Relaxed surfaces of Cr2NiTe3 (R-3c)

Miller indices refer to the conventional cell with roughly a = 7.0 Å, c = 17.5 Å. A slab's termination, or an adsorbate's site, needn't be the most stable one. Unless it was free, the lattice is the bulk crystal's, which may come from another functional.

A (01-12) slab (12 Cr, 6 Ni and 18 Te atoms, net moment 36 μB), relaxed in r2SCAN with the first 14 atoms held:
36
Lattice="7.3809 0 0 0 7.0212 0 0 0 29.5242" pbc="T T F"
Ni 0.351 0 12.221
Ni 4.041 3.511 12.221
Te 5.337 1.177 13.058
Te 1.646 2.333 13.058
Cr 2.905 0 13.9
Cr 6.596 3.511 13.9
Te 4.217 4.666 14.762
Te 0.526 5.865 14.762
Cr 5.529 0 15.624
Cr 1.838 3.511 15.624
Te 3.097 1.177 16.466
Te 6.787 2.333 16.466
Ni 0.702 0 17.303
Ni 4.392 3.511 17.303
Te 1.228 4.466 7.904
Te 4.77 5.775 7.925
Cr 6.04 3.544 8.854
Ni 6.999 5.973 8.943
Cr 2.395 6.772 8.915
Te 3.793 2.206 9.59
Te 0.117 1.231 9.674
Cr 1.526 3.509 10.481
Cr 5.111 6.995 10.536
Te 6.463 4.705 11.382
Te 2.766 5.79 11.455
Te 1.971 4.705 18.142
Te 5.668 5.79 18.069
Cr 6.907 3.509 19.043
Cr 3.322 6.995 18.988
Te 0.936 1.231 19.85
Te 4.641 2.206 19.934
Ni 1.435 5.973 20.581
Cr 6.039 6.772 20.609
Cr 2.393 3.544 20.67
Te 7.206 4.466 21.621
Te 3.663 5.775 21.599

A (01-18) slab (24 Cr, 12 Ni and 36 Te atoms, net moment 72.3 μB), relaxed in r2SCAN with the first 24 atoms held:
72
Lattice="7.0212 0 0 0 17.3483 0 0 0 26.5396" pbc="T T F"
Te 5.844 0.858 11.464
Cr 3.511 5.194 11.494
Te 1.177 9.533 11.464
Cr 3.511 13.868 11.494
Ni 0 3.29 12.189
Te 4.666 7.627 12.189
Ni 0 11.964 12.189
Te 2.355 16.301 12.189
Cr 3.511 1.385 12.884
Te 1.177 5.721 12.914
Cr 3.511 10.059 12.884
Te 5.844 14.395 12.914
Te 4.688 3.849 13.626
Te 2.333 12.524 13.626
Cr 0 8.185 13.656
Cr 0 16.859 13.656
Te 1.156 1.943 14.351
Ni 3.511 6.28 14.351
Te 5.865 10.618 14.351
Ni 3.511 14.955 14.351
Cr 0 4.376 15.046
Cr 0 13.05 15.046
Te 4.688 0.037 15.076
Te 2.333 8.712 15.076
Te 0.592 3.659 6.859
Te 6.429 12.333 6.859
Te 4.261 1.642 7.69
Te 2.761 10.316 7.69
Te 6.203 8.04 8.272
Te 0.818 16.714 8.272
Cr 2.723 3.821 8.38
Ni 0.29 5.611 8.417
Cr 4.298 12.495 8.38
Ni 6.731 14.285 8.417
Cr 6.786 1.95 8.859
Cr 0.235 10.625 8.859
Te 2.509 6.437 9.268
Te 4.512 15.111 9.268
Cr 3.052 0.137 9.651
Cr 3.969 8.811 9.651
Ni 4.429 2.456 10.046
Ni 2.592 11.13 10.046
Te 5.861 4.541 10.178
Te 1.161 13.215 10.178
Te 2.056 2.615 10.73
Cr 0.108 7.092 10.658
Te 4.965 11.289 10.73
Cr 6.913 15.766 10.658
Te 5.567 6.955 15.809
Te 1.455 15.629 15.809
Cr 3.618 2.478 15.882
Cr 3.403 11.152 15.882
Te 2.35 5.029 16.362
Te 4.671 13.703 16.362
Ni 0.919 7.114 16.493
Ni 6.103 15.788 16.493
Cr 0.459 0.759 16.889
Cr 6.562 9.433 16.889
Te 6.02 3.133 17.271
Te 1.001 11.807 17.271
Cr 3.276 7.62 17.681
Cr 3.746 16.294 17.681
Ni 3.801 3.959 18.123
Ni 3.22 12.633 18.123
Cr 6.233 5.749 18.16
Cr 0.788 14.423 18.16
Te 2.693 1.53 18.268
Te 4.329 10.204 18.268
Te 0.75 7.928 18.85
Te 6.271 16.603 18.85
Te 4.103 5.911 19.681
Te 2.919 14.585 19.681

A (21-34) slab (24 Cr, 12 Ni and 36 Te atoms, net moment 72.1 μB), relaxed in r2SCAN with the first 28 atoms held:
72
Lattice="7.3809 0 0 -0.7019 17.3341 0 0 0 27.9892" pbc="T T F"
Cr 1.136 3.828 11.918
Te 5.735 11.048 11.926
Cr 0.785 12.495 11.918
Te 3.164 13.937 11.939
Ni 0 0 12.616
Te 4.635 7.223 12.629
Ni -0.351 8.667 12.616
Te 2.044 10.111 12.604
Te 3.515 3.397 13.294
Cr 5.894 4.839 13.315
Te 0.945 6.286 13.307
Cr 5.543 13.506 13.315
Cr 4.827 0.984 13.976
Te 7.205 2.426 13.997
Cr 4.476 9.651 13.976
Te 1.693 16.871 13.984
Ni 3.34 5.823 14.675
Te 0.594 13.046 14.687
Ni 2.989 14.49 14.675
Te 5.384 15.934 14.662
Cr 2.203 1.995 15.373
Te 6.854 9.22 15.352
Cr 1.852 10.662 15.373
Te 4.284 12.11 15.365
Te 5.735 5.36 16.042
Cr 0.785 6.807 16.034
Cr 0.434 15.474 16.034
Te 3.164 8.249 16.055
Te 5.602 13.267 8.104
Te 2.211 15.591 8.51
Te 3.73 8.894 8.936
Cr 3.173 13.172 9.12
Cr 5.95 10.631 9.247
Te 1.183 11.551 9.243
Ni 0.422 13.939 9.324
Cr 6.515 1.892 9.61
Te 2.554 5.211 9.837
Cr 4.711 15.387 9.8
Te -0.204 8.182 9.897
Cr 4.927 6.708 9.985
Te 1.617 1.452 10.383
Te 6.106 4.332 10.507
Ni 3.377 10.806 10.553
Ni 3.835 3.03 10.798
Cr 2.231 7.685 11.119
Te 5.055 0.413 11.209
Cr 1.905 16.32 11.192
Te -0.506 14.97 11.393
Te 2.132 4.464 16.668
Te 4.612 1.648 16.771
Ni 5.124 10.201 16.797
Te 0.99 0.511 17.341
Te 2.842 15.014 17.339
Cr 5.38 7.685 17.419
Cr 5.05 16.554 17.495
Ni 5.703 3.616 17.838
Cr 4.306 12.798 17.928
Cr 0.092 9.705 18.056
Te 6.472 14.354 18.172
Te 1.987 11.377 18.278
Ni 3.453 9.277 18.389
Ni 3.217 0.691 18.722
Te 0.383 7.176 18.821
Cr 0.596 4.429 18.924
Cr 3.559 4.407 19.019
Ni 5.733 5.757 19.005
Cr 6.923 1.711 19.265
Te 5.378 10.695 19.282
Te 3.808 7.081 19.713
Te 4.52 17.178 20.072
Te 2.058 2.499 20.211
Te 5.787 3.776 20.514

A (20-25) slab (20 Cr, 10 Ni and 30 Te atoms, net moment 60.1 μB), relaxed in r2SCAN with the first 24 atoms held:
60
Lattice="7.0212 0 0 -3.5106 15.9651 0 0 0 26.7916" pbc="T T F"
Te -2.333 10.922 11.243
Ni 3.511 1.096 11.429
Te -1.177 7.236 11.616
Cr 3.511 13.371 11.838
Te 4.666 3.575 12.017
Cr 0 9.744 12.195
Te 2.333 15.878 12.418
Ni 3.511 6.053 12.604
Te 1.177 12.193 12.79
Cr 0 2.362 13.013
Te 2.355 8.531 13.191
Cr 0 14.7 13.369
Te 1.177 4.869 13.592
Ni 3.511 11.009 13.779
Te 2.333 1.184 13.965
Cr 0 7.318 14.188
Te -2.355 13.487 14.366
Cr 3.511 3.691 14.544
Te -1.177 9.825 14.767
Ni 0 0 14.953
Te 4.688 6.14 15.139
Cr 0 12.274 15.362
Te 5.865 2.478 15.54
Cr 3.511 8.647 15.719
Te 3.892 8.408 7.654
Te -1.071 12.04 7.686
Cr -0.813 9.383 8.277
Te 5.882 4.692 8.388
Cr 0.002 14.435 8.498
Cr 3.606 11.041 8.708
Te 4.569 0.984 8.839
Ni 5.132 6.902 9.185
Te 2.412 13.424 9.188
Cr 3.699 3.527 9.497
Te 1.295 9.867 9.733
Cr 3.402 15.946 9.874
Te 2.436 5.899 10.122
Ni 0.162 12.228 10.277
Te 1.218 2.319 10.399
Cr 3.445 8.414 10.589
Te -1.266 14.665 10.837
Cr 0 4.803 10.864
Te 1.28 14.691 15.811
Te 2.412 11.168 16.238
Cr 3.546 1.125 16.538
Te 1.057 7.703 16.755
Ni 4.917 4.417 16.908
Cr 3.784 13.402 16.891
Ni -0.824 9.513 17.25
Te 2.149 3.578 17.258
Te -2.393 15.927 17.426
Cr 3.103 6.111 17.627
Cr -1.048 6.633 17.828
Ni -0.237 14.628 17.784
Te -1.042 12.157 17.94
Cr -0.307 2.183 18.143
Ni 4.114 2.841 18.544
Te 4.269 8.516 18.484
Te 4.592 0.519 19.113
Te 5.786 4.465 19.365

A (11-26) slab (20 Cr, 10 Ni and 30 Te atoms, net moment 60 μB), relaxed in r2SCAN:
60
Lattice="10.187 0 0 5.3478 11.1568 0 0 0 24.3391" pbc="T T F"
Te 11.283 9.349 6.91
Te 12.678 5.529 7.093
Te 4.368 1.996 7.186
Cr 13.662 8.077 7.524
Cr 6.838 0.744 7.575
Te 6.18 7.028 7.629
Te 8.063 3.343 7.725
Cr 8.804 8.217 7.729
Cr 1.893 0.767 7.776
Ni 4.774 4.561 7.799
Te 14.863 10.776 7.766
Ni 10.415 4.399 8.113
Te 9.758 6.419 9.497
Ni 5.476 8.814 9.539
Ni 10.952 9.357 9.466
Te 8.357 10.165 9.549
Te 11.465 2.69 9.62
Cr 7.198 5.268 9.579
Cr 8.932 1.601 9.768
Cr 12.342 5.354 9.824
Cr 3.898 1.665 9.924
Te 13.204 7.978 10.221
Te 6.384 0.546 10.3
Te 4.701 4.267 10.32
Te 6.515 7.278 11.556
Te 8.136 3.546 11.694
Te 15.136 10.938 11.754
Cr 12.528 9.805 12.144
Ni 5.602 2.43 12.17
Ni 10.696 2.43 12.17
Cr 4.024 6.211 12.195
Cr 9.061 6.184 12.176
Cr 7.491 9.832 12.163
Te 3.068 1.314 12.645
Te 11.603 5.078 12.585
Te 10.037 8.739 12.783
Te 6.503 0.592 14.019
Te 4.821 4.313 14.039
Te 13.535 8.038 14.118
Cr 7.307 3.195 14.415
Cr 14.397 10.662 14.515
Cr 2.272 3.259 14.571
Te 9.926 2.17 14.719
Te 8.195 5.852 14.791
Ni 11.076 7.203 14.8
Te 6.793 9.597 14.842
Cr 9.354 10.748 14.76
Ni 5.6 6.66 14.874
Ni 0.789 0.461 16.226
Ni 6.43 0.298 16.54
Te 3.142 1.517 16.614
Cr 9.311 4.093 16.563
Te 11.876 5.24 16.573
Cr 7.748 7.799 16.61
Te 10.371 8.988 16.71
Cr 4.366 4.115 16.765
Cr 13.077 7.939 16.815
Te 6.836 2.863 17.153
Te 14.06 10.487 17.247
Te 5.269 6.668 17.429
